Relaxed structures from a DFT study of As substituting for Si at the Σ13 (510)[001] symmetric tilt grain boundary in diamond-cubic Si

They can include metastable forms and reference structures, such as a clean host or a free molecule. Learned potentials proposed many of the starting structures, and made any amorphous part.

A periodic cell (AsSi231, charge +1), relaxed in r2SCAN:
232
Lattice="10.8885 0 0 5.4442 13.8801 0 0 0 31.4618" pbc="T T T"
Si 5.045 6.421 0.22
Si 10.489 6.421 0.219
Si 5.801 10.141 0.284
Si 11.246 10.141 0.284
Si 4.027 8.533 0.518
Si 9.471 8.532 0.518
Si 3.292 4.96 0.941
Si 8.737 4.96 0.941
Si 5.907 2.291 1.013
Si 11.351 2.291 1.014
Si 6.97 6.3 1.738
Si 12.414 6.299 1.738
Si 8.003 12.911 1.993
Si 13.447 12.911 1.992
Si 6.307 11.19 2.31
Si 11.751 11.19 2.31
Si 4.545 3.691 2.413
Si 9.989 3.691 2.414
Si 8.402 8.02 2.611
Si 13.846 8.02 2.611
Si 1.582 1.036 2.748
Si 7.026 1.036 2.748
Si 9.875 12.277 3.321
Si 15.319 12.276 3.32
Si 5.81 5.301 3.489
Si 11.255 5.301 3.489
Si 3.055 2.569 3.849
Si 8.499 2.569 3.849
Si 7.233 9.666 3.834
Si 12.676 9.666 3.834
Si 4.371 6.98 4.295
Si 9.816 6.98 4.295
Si 0.255 0.053 4.412
Si 5.7 0.053 4.412
Si 1.766 4.218 4.983
Si 7.21 4.219 4.983
Si 8.604 11.178 4.98
Si 14.047 11.178 4.979
Si 5.79 8.571 5.365
Si 11.232 8.572 5.366
Si 4.381 1.597 5.534
Si 9.826 1.596 5.535
Si 7.151 12.812 5.944
Si 12.595 12.811 5.944
Si 3.08 5.896 5.962
Si 8.525 5.897 5.961
Si 5.792 3.19 6.563
Si 11.236 3.188 6.564
Si 4.5 10.13 6.567
Si 9.942 10.13 6.569
Si 7.135 7.489 7.003
Si 12.579 7.49 7.002
Si 3.045 0.495 7.099
Si 8.489 0.493 7.099
Si 4.431 4.839 7.564
Si 9.876 4.839 7.563
Si 5.821 11.768 7.603
Si 11.266 11.769 7.604
Si 8.541 9.05 8.116
Si 13.989 9.049 8.112
Si 1.71 2.099 8.158
Si 7.155 2.099 8.156
Si 5.769 6.443 8.621
Si 11.212 6.444 8.62
Si 9.858 13.328 8.716
Si 15.304 13.328 8.715
Si 12.666 10.687 9.148
Si 3.07 3.75 9.159
Si 8.515 3.749 9.156
Si 7.216 10.688 9.153
Si 5.801 1.044 9.756
Si 11.247 1.042 9.76
Si 4.428 8.006 9.774
Si 9.87 8.004 9.774
Si 7.103 5.339 10.187
Si 12.545 5.342 10.187
Si 13.953 12.248 10.349
Si 8.509 12.247 10.351
Si 4.487 2.718 10.741
Si 9.933 2.72 10.738
Si 5.878 9.637 10.744
Si 11.322 9.64 10.733
Si 2.983 6.883 11.309
Si 8.422 6.881 11.31
Si 7.096 13.838 11.425
Si 12.543 13.844 11.418
Si 5.779 4.367 11.875
Si 11.224 4.367 11.875
Si 9.947 11.144 11.881
Si 4.509 11.163 11.887
Si 3.092 1.632 12.237
Si 8.534 1.64 12.233
Si 7.153 8.54 12.401
Si 12.577 8.529 12.396
Si 4.303 5.896 12.978
Si 9.746 5.895 12.975
Si 5.679 12.805 13.113
Si 11.12 12.798 13.084
Si 1.826 3.244 13.312
Si 7.269 3.246 13.313
Si 9.027 9.627 13.412
Si 14.479 9.595 13.369
Si 5.294 7.892 13.739
Si 10.715 7.904 13.732
Si 4.251 0.635 13.994
Si 9.697 0.646 13.984
Si 3.189 4.643 14.714
Si 8.63 4.645 14.715
Si 6.018 1.976 14.789
Si 11.461 1.982 14.79
Si 6.763 12.289 15.193
Si 12.135 12.344 15.213
Si 8.524 10.672 15.439
As 13.967 10.69 15.438
Si 2.325 0.524 15.516
Si 7.787 0.532 15.516
Si 11.276 7.445 15.939
Si 5.087 3.735 16.017
Si 10.529 3.739 16.018
Si 5.85 7.453 15.952
Si 12.31 5.343 16.248
Si 6.864 5.34 16.251
Si 7.6 8.916 16.671
Si 13.022 8.899 16.711
Si 5.046 11.642 16.801
Si 10.409 11.581 16.754
Si 3.933 7.577 17.469
Si 9.363 7.576 17.471
Si 2.885 0.974 17.728
Si 8.325 0.983 17.733
Si 4.58 2.695 18.046
Si 10.028 2.696 18.048
Si 6.36 10.171 18.164
Si 11.783 10.202 18.16
Si 2.48 5.865 18.344
Si 7.928 5.857 18.346
Si 9.306 12.853 18.491
Si 14.731 12.859 18.502
Si 1.014 1.608 19.058
Si 6.453 1.611 19.061
Si 5.073 8.577 19.233
Si 10.521 8.576 19.222
Si 3.657 4.22 19.57
Si 9.1 4.215 19.573
Si 7.84 11.318 19.595
Si 13.277 11.312 19.6
Si 6.517 6.898 20.034
Si 11.961 6.902 20.035
Si 10.634 13.833 20.155
Si 16.082 13.833 20.156
Si 2.283 2.709 20.717
Si 7.727 2.706 20.721
Si 9.127 9.661 20.721
Si 14.566 9.661 20.729
Si 5.097 5.31 21.106
Si 10.54 5.311 21.105
Si 6.505 12.285 21.277
Si 11.948 12.289 21.281
Si 3.735 1.075 21.684
Si 9.178 1.073 21.685
Si 7.807 7.985 21.699
Si 13.249 7.983 21.703
Si 6.386 3.752 22.309
Si 11.831 3.753 22.308
Si 5.096 10.693 22.307
Si 10.54 10.693 22.306
Si 3.752 6.39 22.744
Si 9.195 6.391 22.743
Si 7.842 13.391 22.84
Si 13.287 13.39 22.843
Si 5.064 2.114 23.346
Si 10.509 2.115 23.345
Si 6.457 9.041 23.303
Si 11.899 9.041 23.305
Si 2.342 4.832 23.855
Si 7.786 4.832 23.855
Si 9.176 11.784 23.897
Si 14.621 11.783 23.9
Si 5.12 7.437 24.36
Si 10.562 7.436 24.361
Si 1.028 0.554 24.458
Si 6.472 0.555 24.459
Si 3.664 3.193 24.892
Si 9.108 3.193 24.892
Si 7.817 10.132 24.897
Si 13.261 10.132 24.898
Si 6.458 5.874 25.517
Si 11.902 5.873 25.516
Si 5.085 12.84 25.501
Si 10.528 12.84 25.5
Si 3.784 8.539 25.926
Si 9.227 8.54 25.926
Si 2.375 1.634 26.095
Si 7.819 1.635 26.095
Si 5.005 4.241 26.48
Si 10.449 4.24 26.48
Si 6.399 11.162 26.478
Si 11.843 11.162 26.478
Si 7.909 6.995 27.048
Si 13.353 6.995 27.048
Si 3.792 0.043 27.165
Si 9.236 0.043 27.166
Si 6.375 2.729 27.627
Si 11.819 2.728 27.626
Si 5.11 9.511 27.611
Si 10.554 9.511 27.612
Si 7.798 12.243 27.972
Si 13.242 12.243 27.972
Si 3.733 5.338 28.14
Si 9.177 5.338 28.14
Si 6.582 7.978 28.712
Si 12.027 7.978 28.712
Si 5.206 1.081 28.85
Si 10.65 1.081 28.85
Si 9.063 10.633 29.047
Si 14.507 10.633 29.047
Si 1.857 4.251 29.151
Si 7.301 4.252 29.151
Si 5.605 5.972 29.468
Si 11.05 5.972 29.468
Si 6.639 13.241 29.723
Si 12.083 13.241 29.723
Si 7.702 9.232 30.447
Si 13.146 9.232 30.447
Si 4.872 11.901 30.52
Si 10.316 11.901 30.52
Si 4.137 1.593 30.943
Si 9.581 1.593 30.943
Si 2.362 3.201 31.176
Si 7.807 3.201 31.176
Si 8.563 13.362 31.241
Si 14.007 13.362 31.241

A periodic cell (AsSi231, charge +1), relaxed in r2SCAN:
232
Lattice="10.8885 0 0 5.4442 13.8801 0 0 0 31.4618" pbc="T T T"
Si 5.045 6.422 0.219
Si 10.489 6.422 0.219
Si 5.802 10.142 0.284
Si 11.246 10.142 0.284
Si 4.027 8.533 0.517
Si 9.471 8.533 0.517
Si 3.292 4.961 0.941
Si 8.737 4.961 0.941
Si 5.907 2.292 1.013
Si 11.351 2.292 1.013
Si 6.97 6.301 1.737
Si 12.414 6.301 1.738
Si 8.004 12.912 1.992
Si 13.448 12.912 1.993
Si 6.308 11.191 2.31
Si 11.752 11.192 2.31
Si 4.546 3.693 2.413
Si 9.991 3.693 2.413
Si 8.403 8.021 2.61
Si 13.847 8.022 2.61
Si 1.583 1.038 2.748
Si 7.027 1.038 2.748
Si 9.876 12.279 3.321
Si 15.32 12.278 3.321
Si 5.811 5.303 3.488
Si 11.255 5.303 3.488
Si 3.056 2.571 3.849
Si 8.5 2.571 3.848
Si 7.234 9.669 3.834
Si 12.678 9.669 3.834
Si 4.373 6.983 4.294
Si 9.817 6.983 4.295
Si 0.257 0.055 4.412
Si 5.701 0.055 4.412
Si 1.767 4.221 4.981
Si 7.211 4.222 4.981
Si 8.605 11.181 4.98
Si 14.049 11.18 4.981
Si 5.79 8.575 5.365
Si 11.235 8.575 5.365
Si 4.383 1.599 5.534
Si 9.826 1.599 5.534
Si 7.152 12.813 5.944
Si 12.597 12.814 5.945
Si 3.081 5.9 5.959
Si 8.524 5.901 5.96
Si 5.794 3.192 6.563
Si 11.237 3.192 6.562
Si 4.503 10.133 6.57
Si 9.946 10.134 6.568
Si 7.138 7.496 7.002
Si 12.582 7.495 7.001
Si 3.048 0.495 7.099
Si 8.493 0.496 7.1
Si 4.434 4.843 7.559
Si 9.877 4.843 7.559
Si 5.824 11.772 7.607
Si 11.269 11.771 7.605
Si 8.545 9.056 8.116
Si 13.988 9.054 8.116
Si 1.711 2.1 8.154
Si 7.157 2.101 8.156
Si 5.768 6.448 8.618
Si 11.209 6.452 8.615
Si 9.86 13.33 8.717
Si 15.304 13.331 8.719
Si 3.071 3.751 9.15
Si 8.518 3.752 9.154
Si 7.223 10.694 9.155
Si 12.668 10.693 9.153
Si 5.809 1.04 9.758
Si 11.252 1.044 9.759
Si 4.436 8.014 9.776
Si 9.874 8.014 9.776
Si 7.11 5.35 10.179
Si 12.547 5.344 10.174
Si 8.515 12.253 10.358
Si 13.959 12.251 10.356
Si 4.489 2.719 10.728
Si 9.934 2.718 10.738
Si 5.883 9.647 10.744
Si 11.325 9.648 10.74
Si 2.958 6.897 11.299
Si 8.422 6.893 11.308
Si 7.092 13.844 11.431
Si 12.54 13.84 11.428
Si 5.794 4.352 11.86
Si 11.211 4.393 11.861
Si 4.51 11.158 11.89
Si 9.953 11.156 11.891
Si 3.109 1.633 12.235
Si 8.538 1.637 12.235
Si 7.153 8.547 12.402
Si 12.594 8.554 12.406
Si 4.346 5.931 12.915
Si 9.744 5.914 12.977
Si 5.686 12.799 13.117
Si 11.13 12.798 13.115
Si 1.782 3.214 13.277
Si 7.275 3.247 13.312
Si 9.026 9.636 13.418
Si 14.47 9.638 13.417
Si 5.28 7.924 13.743
Si 10.722 7.917 13.73
Si 4.248 0.633 13.996
Si 9.692 0.637 13.987
As 3.187 4.649 14.713
Si 8.63 4.653 14.708
Si 6.025 1.966 14.775
Si 11.462 1.97 14.801
Si 6.747 12.284 15.212
Si 12.191 12.286 15.212
Si 8.526 10.681 15.446
Si 13.972 10.683 15.446
Si 2.329 0.511 15.517
Si 7.777 0.512 15.515
Si 11.286 7.482 15.943
Si 10.511 3.725 16.015
Si 5.835 7.462 15.954
Si 5.16 3.706 16.062
Si 6.882 5.366 16.252
Si 12.243 5.358 16.307
Si 7.594 8.921 16.671
Si 13.043 8.928 16.677
Si 4.981 11.59 16.749
Si 10.424 11.59 16.749
Si 3.917 7.586 17.476
Si 9.36 7.582 17.476
Si 2.874 0.959 17.732
Si 8.327 0.967 17.728
Si 4.559 2.68 18.067
Si 10.022 2.686 18.053
Si 6.342 10.187 18.149
Si 11.786 10.192 18.151
Si 2.498 5.865 18.362
Si 7.931 5.864 18.359
Si 9.305 12.839 18.487
Si 14.749 12.842 18.486
Si 1.009 1.6 19.062
Si 6.458 1.6 19.058
Si 5.076 8.581 19.23
Si 10.521 8.582 19.226
Si 3.652 4.212 19.587
Si 9.098 4.212 19.574
Si 7.83 11.309 19.588
Si 13.275 11.313 19.589
Si 6.512 6.902 20.038
Si 11.953 6.902 20.037
Si 10.627 13.826 20.152
Si 16.071 13.825 20.153
Si 2.276 2.698 20.725
Si 7.724 2.701 20.72
Si 9.119 9.66 20.722
Si 14.564 9.662 20.723
Si 5.098 5.309 21.111
Si 10.539 5.307 21.107
Si 6.504 12.282 21.274
Si 11.949 12.285 21.274
Si 3.734 1.068 21.687
Si 9.177 1.068 21.685
Si 7.806 7.983 21.703
Si 13.251 7.984 21.701
Si 6.386 3.748 22.311
Si 11.827 3.749 22.312
Si 5.093 10.691 22.305
Si 10.538 10.691 22.302
Si 3.748 6.389 22.745
Si 9.193 6.389 22.744
Si 7.839 13.385 22.84
Si 13.283 13.386 22.841
Si 5.062 2.111 23.347
Si 10.505 2.111 23.347
Si 6.453 9.04 23.304
Si 11.897 9.04 23.302
Si 2.34 4.829 23.857
Si 7.785 4.829 23.856
Si 9.175 11.78 23.897
Si 14.619 11.781 23.898
Si 5.117 7.435 24.362
Si 10.562 7.435 24.361
Si 1.026 0.551 24.458
Si 6.471 0.551 24.459
Si 3.662 3.191 24.893
Si 9.106 3.191 24.894
Si 7.816 10.13 24.897
Si 13.26 10.13 24.896
Si 6.456 5.872 25.517
Si 11.9 5.872 25.517
Si 5.082 12.838 25.5
Si 10.527 12.837 25.499
Si 3.782 8.538 25.926
Si 9.226 8.538 25.926
Si 2.373 1.632 26.095
Si 7.817 1.632 26.096
Si 5.003 4.239 26.481
Si 10.448 4.239 26.481
Si 6.398 11.16 26.478
Si 11.842 11.159 26.477
Si 7.908 6.994 27.048
Si 13.352 6.994 27.048
Si 3.791 0.041 27.165
Si 9.236 0.041 27.166
Si 6.374 2.727 27.627
Si 11.819 2.727 27.627
Si 5.109 9.51 27.611
Si 10.553 9.509 27.611
Si 7.797 12.242 27.972
Si 13.241 12.242 27.971
Si 3.732 5.337 28.14
Si 9.176 5.337 28.14
Si 6.582 7.977 28.712
Si 12.026 7.977 28.712
Si 5.205 1.08 28.85
Si 10.649 1.08 28.85
Si 9.063 10.632 29.047
Si 14.507 10.632 29.047
Si 1.856 4.251 29.15
Si 7.3 4.251 29.151
Si 5.605 5.971 29.468
Si 11.049 5.971 29.468
Si 6.638 13.24 29.723
Si 12.082 13.24 29.723
Si 7.701 9.232 30.447
Si 13.146 9.232 30.447
Si 4.872 11.901 30.52
Si 10.316 11.9 30.52
Si 4.137 1.593 30.943
Si 9.582 1.593 30.943
Si 2.363 3.201 31.176
Si 7.807 3.201 31.176
Si 8.563 13.362 31.241
Si 14.007 13.362 31.241

A periodic cell (AsSi231, charge +1), relaxed in r2SCAN:
232
Lattice="10.8885 0 0 5.4442 13.8801 0 0 0 31.4618" pbc="T T T"
Si 5.045 6.421 0.217
Si 10.489 6.421 0.217
Si 5.802 10.14 0.282
Si 11.246 10.14 0.283
Si 4.027 8.533 0.516
Si 9.471 8.533 0.515
Si 3.293 4.96 0.94
Si 8.737 4.959 0.939
Si 5.908 2.291 1.01
Si 11.352 2.29 1.011
Si 6.97 6.299 1.736
Si 12.414 6.3 1.735
Si 8.004 12.911 1.99
Si 13.448 12.91 1.991
Si 6.308 11.19 2.307
Si 11.752 11.188 2.309
Si 4.547 3.691 2.411
Si 9.99 3.691 2.411
Si 8.403 8.02 2.607
Si 13.847 8.02 2.608
Si 1.583 1.036 2.746
Si 7.026 1.036 2.745
Si 9.876 12.276 3.319
Si 15.32 12.276 3.319
Si 5.811 5.302 3.487
Si 11.255 5.301 3.485
Si 3.058 2.568 3.847
Si 8.499 2.568 3.846
Si 7.234 9.667 3.832
Si 12.679 9.665 3.835
Si 4.373 6.982 4.293
Si 9.818 6.981 4.292
Si 0.258 0.051 4.41
Si 5.702 0.052 4.41
Si 1.768 4.219 4.977
Si 7.21 4.219 4.981
Si 8.606 11.177 4.978
Si 14.05 11.178 4.979
Si 5.791 8.574 5.364
Si 11.235 8.57 5.367
Si 4.384 1.595 5.533
Si 9.826 1.594 5.53
Si 7.152 12.809 5.943
Si 12.597 12.81 5.943
Si 3.081 5.896 5.957
Si 8.524 5.899 5.955
Si 5.794 3.188 6.564
Si 11.238 3.187 6.556
Si 4.502 10.132 6.569
Si 9.947 10.131 6.567
Si 7.137 7.492 7
Si 12.587 7.49 7.004
Si 3.052 0.488 7.096
Si 8.494 0.492 7.097
Si 4.434 4.844 7.559
Si 9.878 4.838 7.551
Si 5.827 11.768 7.607
Si 11.27 11.768 7.605
Si 1.712 2.094 8.146
Si 8.545 9.051 8.111
Si 13.991 9.053 8.116
Si 7.156 2.092 8.157
Si 5.769 6.447 8.617
Si 11.199 6.448 8.616
Si 9.86 13.324 8.719
Si 15.299 13.326 8.719
Si 8.507 3.764 9.143
Si 3.082 3.729 9.151
Si 7.222 10.684 9.155
Si 12.669 10.691 9.153
Si 5.808 1.036 9.76
Si 11.27 1.028 9.754
Si 4.431 8.008 9.774
Si 9.877 8.018 9.777
Si 12.588 5.365 10.149
Si 7.095 5.342 10.187
Si 8.517 12.239 10.356
Si 13.961 12.244 10.361
Si 4.5 2.718 10.739
Si 9.896 2.672 10.704
Si 5.885 9.636 10.747
Si 11.33 9.647 10.745
Si 2.988 6.894 11.326
Si 8.415 6.894 11.292
Si 7.095 13.823 11.432
Si 12.539 13.834 11.428
Si 5.779 4.371 11.879
As 11.223 4.363 11.875
Si 4.513 11.148 11.894
Si 9.957 11.152 11.895
Si 3.1 1.62 12.217
Si 8.527 1.634 12.255
Si 7.154 8.54 12.413
Si 12.6 8.55 12.405
Si 4.31 5.901 12.984
Si 9.699 5.945 13.006
Si 5.682 12.793 13.121
Si 11.127 12.8 13.121
Si 7.265 3.251 13.318
Si 1.857 3.2 13.357
Si 9.03 9.63 13.423
Si 14.476 9.63 13.425
Si 5.281 7.908 13.743
Si 10.742 7.92 13.75
Si 4.248 0.646 13.992
Si 9.687 0.626 13.997
Si 8.627 4.635 14.731
Si 3.188 4.665 14.728
Si 6.015 1.982 14.791
Si 11.438 1.974 14.806
Si 6.75 12.291 15.214
Si 12.19 12.287 15.216
Si 13.969 10.681 15.449
Si 2.327 0.524 15.516
Si 7.763 0.518 15.519
Si 8.528 10.681 15.451
Si 5.089 3.739 16.023
Si 10.532 3.743 16.031
Si 5.839 7.465 15.957
Si 11.285 7.462 15.964
Si 6.857 5.356 16.259
Si 12.304 5.353 16.262
Si 7.593 8.925 16.677
Si 13.039 8.924 16.679
Si 4.98 11.592 16.75
Si 10.425 11.591 16.752
Si 3.915 7.583 17.477
Si 9.357 7.585 17.477
Si 2.883 0.974 17.73
Si 8.325 0.971 17.731
Si 4.578 2.693 18.05
Si 10.019 2.691 18.053
Si 6.341 10.192 18.151
Si 11.786 10.191 18.153
Si 2.486 5.863 18.355
Si 7.928 5.864 18.353
Si 9.303 12.847 18.485
Si 14.748 12.846 18.486
Si 1.01 1.605 19.059
Si 6.454 1.606 19.059
Si 5.075 8.582 19.228
Si 10.519 8.582 19.228
Si 3.654 4.215 19.575
Si 9.096 4.216 19.575
Si 7.83 11.314 19.588
Si 13.275 11.314 19.588
Si 6.512 6.903 20.035
Si 11.956 6.902 20.036
Si 10.628 13.83 20.151
Si 16.073 13.829 20.151
Si 2.281 2.703 20.72
Si 7.724 2.703 20.72
Si 9.119 9.664 20.722
Si 14.564 9.663 20.722
Si 5.096 5.311 21.106
Si 10.54 5.31 21.106
Si 6.504 12.286 21.274
Si 11.948 12.286 21.273
Si 3.733 1.07 21.684
Si 9.178 1.07 21.684
Si 7.805 7.985 21.701
Si 13.249 7.985 21.701
Si 6.385 3.751 22.308
Si 11.829 3.751 22.308
Si 5.093 10.693 22.303
Si 10.537 10.693 22.303
Si 3.748 6.391 22.742
Si 9.193 6.391 22.742
Si 7.839 13.388 22.839
Si 13.283 13.388 22.839
Si 5.062 2.113 23.345
Si 10.506 2.113 23.345
Si 6.452 9.041 23.302
Si 11.897 9.041 23.302
Si 2.34 4.831 23.854
Si 7.785 4.831 23.854
Si 9.175 11.783 23.896
Si 14.619 11.783 23.896
Si 5.117 7.436 24.359
Si 10.562 7.436 24.359
Si 1.027 0.553 24.456
Si 6.471 0.553 24.456
Si 3.662 3.193 24.891
Si 9.107 3.192 24.891
Si 7.816 10.131 24.895
Si 13.26 10.131 24.895
Si 6.456 5.873 25.515
Si 11.9 5.873 25.515
Si 5.082 12.839 25.498
Si 10.527 12.839 25.498
Si 3.782 8.539 25.924
Si 9.226 8.539 25.924
Si 2.373 1.633 26.093
Si 7.817 1.633 26.093
Si 5.003 4.24 26.479
Si 10.447 4.24 26.479
Si 6.397 11.161 26.476
Si 11.842 11.161 26.476
Si 7.908 6.994 27.046
Si 13.352 6.994 27.046
Si 3.791 0.042 27.163
Si 9.235 0.042 27.163
Si 6.374 2.728 27.625
Si 11.819 2.728 27.625
Si 5.109 9.51 27.61
Si 10.553 9.51 27.61
Si 7.797 12.242 27.97
Si 13.241 12.242 27.97
Si 3.732 5.338 28.139
Si 9.176 5.338 28.138
Si 6.581 7.977 28.71
Si 12.026 7.977 28.71
Si 5.205 1.081 28.847
Si 10.65 1.08 28.848
Si 9.063 10.633 29.045
Si 14.507 10.632 29.045
Si 1.856 4.251 29.149
Si 7.3 4.251 29.148
Si 5.605 5.971 29.466
Si 11.049 5.971 29.465
Si 6.638 13.24 29.721
Si 12.082 13.24 29.721
Si 7.702 9.231 30.444
Si 13.146 9.231 30.445
Si 4.872 11.9 30.518
Si 10.316 11.9 30.519
Si 4.137 1.592 30.941
Si 9.582 1.591 30.941
Si 2.363 3.201 31.174
Si 7.808 3.201 31.174
Si 8.563 13.361 31.239
Si 14.007 13.361 31.239

A periodic cell (AsSi231, charge +1), relaxed in r2SCAN:
232
Lattice="10.8885 0 0 5.4442 13.8801 0 0 0 31.4618" pbc="T T T"
Si 5.045 6.421 0.219
Si 10.489 6.422 0.219
Si 5.801 10.141 0.283
Si 11.245 10.141 0.284
Si 4.027 8.533 0.517
Si 9.471 8.533 0.517
Si 3.292 4.96 0.941
Si 8.736 4.96 0.941
Si 5.906 2.292 1.012
Si 11.351 2.292 1.013
Si 6.97 6.3 1.738
Si 12.414 6.3 1.738
Si 8.003 12.912 1.992
Si 13.447 12.912 1.992
Si 6.307 11.191 2.309
Si 11.752 11.191 2.309
Si 4.546 3.692 2.413
Si 9.99 3.692 2.413
Si 8.403 8.02 2.61
Si 13.847 8.021 2.61
Si 1.582 1.038 2.748
Si 7.026 1.038 2.747
Si 9.875 12.278 3.32
Si 15.32 12.278 3.319
Si 5.81 5.302 3.49
Si 11.255 5.302 3.489
Si 3.054 2.57 3.848
Si 8.499 2.57 3.849
Si 7.233 9.667 3.832
Si 12.678 9.667 3.833
Si 4.372 6.982 4.295
Si 9.816 6.981 4.295
Si 0.255 0.055 4.411
Si 5.7 0.054 4.41
Si 1.766 4.221 4.982
Si 7.212 4.221 4.983
Si 8.604 11.179 4.979
Si 14.05 11.179 4.979
Si 5.792 8.573 5.365
Si 11.236 8.572 5.364
Si 4.382 1.598 5.533
Si 9.827 1.6 5.534
Si 7.151 12.812 5.942
Si 12.597 12.813 5.941
Si 3.082 5.898 5.96
Si 8.526 5.899 5.962
Si 5.791 3.192 6.563
Si 11.236 3.193 6.565
Si 4.503 10.131 6.567
Si 9.945 10.13 6.565
Si 7.137 7.492 7.003
Si 12.581 7.491 7.002
Si 3.043 0.497 7.095
Si 8.491 0.494 7.097
Si 4.434 4.844 7.562
Si 9.877 4.845 7.566
Si 5.825 11.768 7.605
Si 11.269 11.768 7.599
Si 13.994 9.046 8.112
Si 8.548 9.051 8.114
Si 1.711 2.102 8.157
Si 7.162 2.103 8.154
Si 5.77 6.447 8.621
Si 11.215 6.449 8.625
Si 9.857 13.327 8.707
Si 15.307 13.333 8.714
Si 12.668 10.685 9.142
Si 3.069 3.755 9.153
Si 8.515 3.753 9.16
Si 7.222 10.683 9.153
Si 5.784 1.054 9.744
Si 11.249 1.044 9.76
Si 4.43 8.006 9.778
Si 9.869 8.01 9.781
Si 7.105 5.346 10.188
Si 12.547 5.342 10.19
Si 13.972 12.225 10.348
Si 8.503 12.262 10.346
Si 4.488 2.734 10.738
Si 9.934 2.721 10.738
Si 5.886 9.636 10.743
Si 11.347 9.634 10.74
Si 2.982 6.883 11.312
Si 8.426 6.884 11.316
Si 7.087 13.839 11.432
Si 12.582 13.867 11.363
Si 5.778 4.378 11.876
Si 11.224 4.368 11.878
Si 4.519 11.147 11.895
Si 9.916 11.109 11.86
Si 3.082 1.646 12.218
Si 8.543 1.649 12.253
Si 7.153 8.539 12.405
Si 12.6 8.535 12.41
Si 4.304 5.904 12.982
Si 9.751 5.899 12.981
Si 5.683 12.796 13.119
As 11.125 12.807 13.108
Si 1.825 3.248 13.321
Si 7.269 3.26 13.313
Si 9.03 9.616 13.434
Si 14.475 9.625 13.413
Si 5.284 7.907 13.742
Si 10.732 7.9 13.741
Si 9.698 0.635 13.995
Si 4.233 0.711 14.006
Si 3.185 4.651 14.72
Si 8.633 4.651 14.721
Si 6.034 1.996 14.803
Si 11.459 1.981 14.793
Si 6.744 12.281 15.212
Si 12.208 12.297 15.283
Si 13.975 10.664 15.443
Si 2.31 0.511 15.531
Si 7.781 0.534 15.522
Si 8.518 10.676 15.45
Si 5.08 3.744 16.028
Si 10.529 3.738 16.024
Si 5.838 7.457 15.955
Si 11.283 7.454 15.956
Si 6.862 5.348 16.254
Si 12.305 5.346 16.256
Si 7.592 8.915 16.679
Si 13.035 8.915 16.676
Si 4.978 11.592 16.753
Si 10.404 11.581 16.764
Si 3.916 7.579 17.475
Si 9.36 7.578 17.475
Si 2.882 0.973 17.738
Si 8.325 0.97 17.743
Si 10.022 2.692 18.05
Si 4.577 2.692 18.053
Si 6.34 10.186 18.151
Si 11.79 10.187 18.153
Si 2.482 5.86 18.351
Si 7.926 5.859 18.351
Si 9.297 12.848 18.497
Si 14.748 12.844 18.492
Si 1.007 1.605 19.062
Si 6.451 1.605 19.064
Si 5.073 8.578 19.227
Si 10.515 8.58 19.227
Si 3.651 4.215 19.575
Si 9.096 4.213 19.574
Si 7.826 11.31 19.591
Si 13.275 11.312 19.592
Si 6.512 6.9 20.035
Si 11.957 6.902 20.034
Si 10.63 13.828 20.158
Si 16.074 13.828 20.156
Si 2.28 2.703 20.721
Si 7.724 2.703 20.723
Si 9.118 9.661 20.723
Si 14.564 9.66 20.724
Si 5.095 5.309 21.107
Si 10.538 5.31 21.105
Si 6.502 12.284 21.278
Si 11.948 12.283 21.278
Si 3.732 1.07 21.687
Si 9.176 1.07 21.687
Si 7.803 7.983 21.701
Si 13.248 7.983 21.701
Si 6.383 3.751 22.31
Si 11.827 3.751 22.309
Si 5.092 10.691 22.306
Si 10.536 10.691 22.305
Si 3.748 6.39 22.744
Si 9.192 6.39 22.743
Si 7.838 13.387 22.842
Si 13.283 13.387 22.842
Si 5.061 2.112 23.347
Si 10.506 2.113 23.347
Si 6.452 9.04 23.304
Si 11.896 9.04 23.303
Si 2.339 4.83 23.855
Si 7.784 4.83 23.856
Si 9.174 11.782 23.898
Si 14.618 11.781 23.899
Si 5.116 7.435 24.361
Si 10.56 7.435 24.361
Si 1.025 0.553 24.459
Si 6.47 0.552 24.459
Si 3.661 3.192 24.893
Si 9.106 3.192 24.893
Si 7.814 10.131 24.897
Si 13.258 10.13 24.897
Si 6.455 5.873 25.516
Si 11.899 5.872 25.516
Si 5.082 12.838 25.5
Si 10.526 12.838 25.5
Si 3.781 8.538 25.926
Si 9.225 8.538 25.926
Si 2.372 1.633 26.095
Si 7.816 1.633 26.095
Si 5.002 4.24 26.48
Si 10.447 4.24 26.48
Si 6.397 11.16 26.478
Si 11.841 11.16 26.478
Si 7.907 6.994 27.048
Si 13.351 6.994 27.048
Si 3.79 0.042 27.165
Si 9.234 0.042 27.165
Si 6.373 2.728 27.626
Si 11.818 2.728 27.627
Si 5.108 9.51 27.611
Si 10.552 9.51 27.611
Si 7.796 12.242 27.972
Si 13.24 12.242 27.972
Si 3.731 5.338 28.14
Si 9.175 5.338 28.14
Si 6.58 7.977 28.712
Si 12.025 7.977 28.712
Si 5.204 1.081 28.849
Si 10.649 1.081 28.849
Si 9.062 10.633 29.047
Si 14.506 10.633 29.047
Si 1.855 4.251 29.15
Si 7.299 4.251 29.15
Si 5.604 5.971 29.468
Si 11.048 5.971 29.468
Si 6.637 13.24 29.723
Si 12.081 13.24 29.723
Si 7.701 9.232 30.446
Si 13.145 9.232 30.446
Si 4.871 11.901 30.52
Si 10.315 11.901 30.52
Si 4.136 1.593 30.942
Si 9.581 1.593 30.942
Si 2.362 3.202 31.176
Si 7.806 3.202 31.176
Si 8.562 13.362 31.24
Si 14.006 13.362 31.24
